Relaxed structures: P4/mbm Hf3Si2(110) on P6/mmm LaCu2(0001)

4 cells of Hf3Si2(110) on 9 of LaCu2(0001), with [001] along [1-100]; the film is strained by +1.8% and −2.5% in the plane and +0.3% along its normal. The learned potential PET-MAD placed the film on the substrate, for up to three pairs of terminations. DFT then relaxed up to 6 Å on each side of the interface, with the rest of the substrate held and the rest of the film rigid, and the same atoms of each slab alone.

The strained slab of P4/mbm Hf3Si2(110) alone (72 Hf and 48 Si atoms), relaxed in r2SCAN+rVV10:
120
Lattice="0 7.4189 0 -19.275 -3.7095 0 0 0 28" pbc="T T F"
Si -14.473 -0.669 6.973
Si -4.836 -0.669 6.974
Si -14.473 3.04 6.973
Si -4.836 3.04 6.974
Hf -16.154 -2.524 8.047
Hf -16.154 1.185 8.048
Hf -12.793 1.185 8.048
Hf -6.516 1.185 8.048
Hf -3.156 1.185 8.048
Hf -12.793 4.895 8.048
Hf -6.516 4.895 8.048
Hf -3.156 4.895 8.048
Si -18.1 -0.669 8.107
Si -10.847 -0.67 8.107
Si -8.462 -0.669 8.107
Si -18.1 3.04 8.107
Si -10.847 3.04 8.107
Si -8.463 3.04 8.107
Si -1.209 3.04 8.107
Si -1.209 6.749 8.107
Si -14.473 -0.669 9.332
Si -4.836 -0.669 9.332
Si -14.473 3.04 9.332
Si -4.836 3.04 9.332
Hf -9.654 1.185 9.75
Hf -0.017 1.185 9.75
Hf -9.654 4.895 9.75
Hf -0.017 4.895 9.75
Hf -16.89 -0.671 10.583
Hf -12.057 -0.668 10.582
Hf -7.252 -0.671 10.583
Hf -16.89 3.039 10.583
Hf -12.057 3.042 10.582
Hf -7.252 3.038 10.583
Hf -2.419 3.042 10.582
Hf -2.419 6.751 10.582
Hf -14.473 -2.524 11.295
Hf -14.474 1.186 11.295
Hf -4.836 1.186 11.295
Hf -4.836 4.895 11.295
Si -9.654 -0.67 11.807
Si -9.654 3.04 11.807
Si -0.017 3.04 11.807
Si -0.017 6.749 11.807
Hf -17.616 -2.531 13.036
Si -15.667 -0.674 13.037
Si -13.279 -0.661 13.035
Si -6.03 -0.674 13.037
Si -3.642 -0.661 13.035
Hf -17.616 1.179 13.036
Hf -11.329 1.191 13.036
Hf -7.979 1.179 13.036
Hf -1.692 1.191 13.036
Si -15.667 3.035 13.037
Si -13.279 3.048 13.035
Si -6.03 3.035 13.037
Si -3.642 3.048 13.035
Hf -11.329 4.9 13.036
Hf -7.979 4.888 13.036
Hf -1.692 4.9 13.036
Si -9.655 -0.67 14.261
Si -9.655 3.04 14.261
Si -0.018 3.04 14.261
Si -0.018 6.749 14.261
Hf -14.472 -2.525 14.76
Hf -14.472 1.184 14.76
Hf -4.834 1.184 14.76
Hf -4.834 4.894 14.76
Hf -16.882 -0.671 15.515
Hf -12.063 -0.668 15.514
Hf -7.245 -0.671 15.515
Hf -16.882 3.039 15.515
Hf -12.063 3.042 15.514
Hf -7.245 3.039 15.515
Hf -2.426 3.042 15.514
Hf -2.426 6.751 15.514
Hf -9.654 1.186 16.266
Hf -0.017 1.186 16.266
Hf -9.654 4.895 16.266
Hf -0.017 4.895 16.266
Si -14.473 -0.67 16.75
Si -4.835 -0.67 16.75
Si -14.473 3.04 16.75
Si -4.835 3.04 16.75
Hf -16.152 -2.524 17.983
Si -18.084 -0.669 17.981
Si -10.86 -0.668 17.982
Si -8.447 -0.669 17.981
Hf -16.152 1.185 17.983
Hf -12.793 1.185 17.984
Hf -6.515 1.185 17.983
Hf -3.155 1.185 17.984
Si -18.084 3.04 17.981
Si -10.86 3.042 17.982
Si -8.447 3.04 17.981
Si -1.223 3.042 17.982
Hf -12.793 4.895 17.984
Hf -6.515 4.895 17.983
Hf -3.155 4.895 17.984
Si -1.223 6.751 17.982
Si -14.473 -0.67 19.166
Si -4.836 -0.67 19.166
Si -14.473 3.039 19.166
Si -4.836 3.039 19.166
Hf -9.653 1.184 19.592
Hf -0.016 1.184 19.592
Hf -9.653 4.894 19.592
Hf -0.016 4.894 19.592
Hf -16.902 -0.67 20.475
Hf -12.044 -0.671 20.475
Hf -7.264 -0.67 20.475
Hf -16.902 3.039 20.475
Hf -12.044 3.039 20.475
Hf -7.264 3.039 20.475
Hf -2.407 3.039 20.475
Hf -2.407 6.748 20.475
Hf -14.48 -2.524 21.019
Hf -14.48 1.186 21.019
Hf -4.842 1.186 21.019
Hf -4.842 4.895 21.019
